Relaxed crystal structures

LiSr2SiO4F (P21/m), relaxed in r2SCAN:
{"group": "P2_1/m", "cell": {"a": 6.548, "b": 5.402, "c": 6.936, "beta": 112.52}, "sites": [["Li", "2e", 0.1479, 0.25, 0.8813], ["Sr", "2e", 0.1601, 0.25, 0.3732], ["Sr", "2e", 0.6356, 0.25, 0.8996], ["Si", "2e", 0.6546, 0.25, 0.3347], ["O", "2e", 0.4033, 0.25, 0.1563], ["O", "2e", 0.6601, 0.25, 0.5693], ["O", "4f", 0.2233, 0.5069, 0.7115], ["F", "2a", 0, 0, 0]]}

Li2SiO3 (Cc), relaxed in r2SCAN:
{"group": "Cc", "cell": {"a": 5.194, "b": 9.374, "c": 4.983, "beta": 105.03}, "sites": [["Si", "4a", 0, 0.9154, 0], ["Li", "4a", 0.0111, 0.2593, 0.0256], ["Li", "4a", 0.0272, 0.5876, 0.0222], ["O", "4a", 0.1127, 0.9447, 0.3453], ["O", "4a", 0.1325, 0.7741, 0.9179], ["O", "4a", 0.6822, 0.918, 0.9159]]}

Li4Si3O8 (I-4), relaxed in r2SCAN:
{"group": "I-4", "cell": {"a": 4.335, "c": 16.151}, "sites": [["Si", "2a", 0, 0, 0], ["Si", "4f", 0, 0.5, 0.877], ["Li", "4f", 0, 0.5, 0.1234], ["Li", "4e", 0, 0, 0.2484], ["O", "8g", 0.2531, 0.1776, 0.0576], ["O", "8g", 0.7092, 0.2348, 0.1745]]}

Li2SiO3 (P31), relaxed in r2SCAN:
{"group": "P3_1", "cell": {"a": 5.299, "c": 7.228}, "sites": [["Si", "3a", 0.2144, 0.1302, 0], ["Li", "3a", 0.525, 0.7787, 0.0102], ["Li", "3a", 0.8722, 0.4345, 0.021], ["O", "3a", 0.1573, 0.0824, 0.2307], ["O", "3a", 0.5016, 0.1187, 0.951], ["O", "3a", 0.2044, 0.414, 0.9371]]}
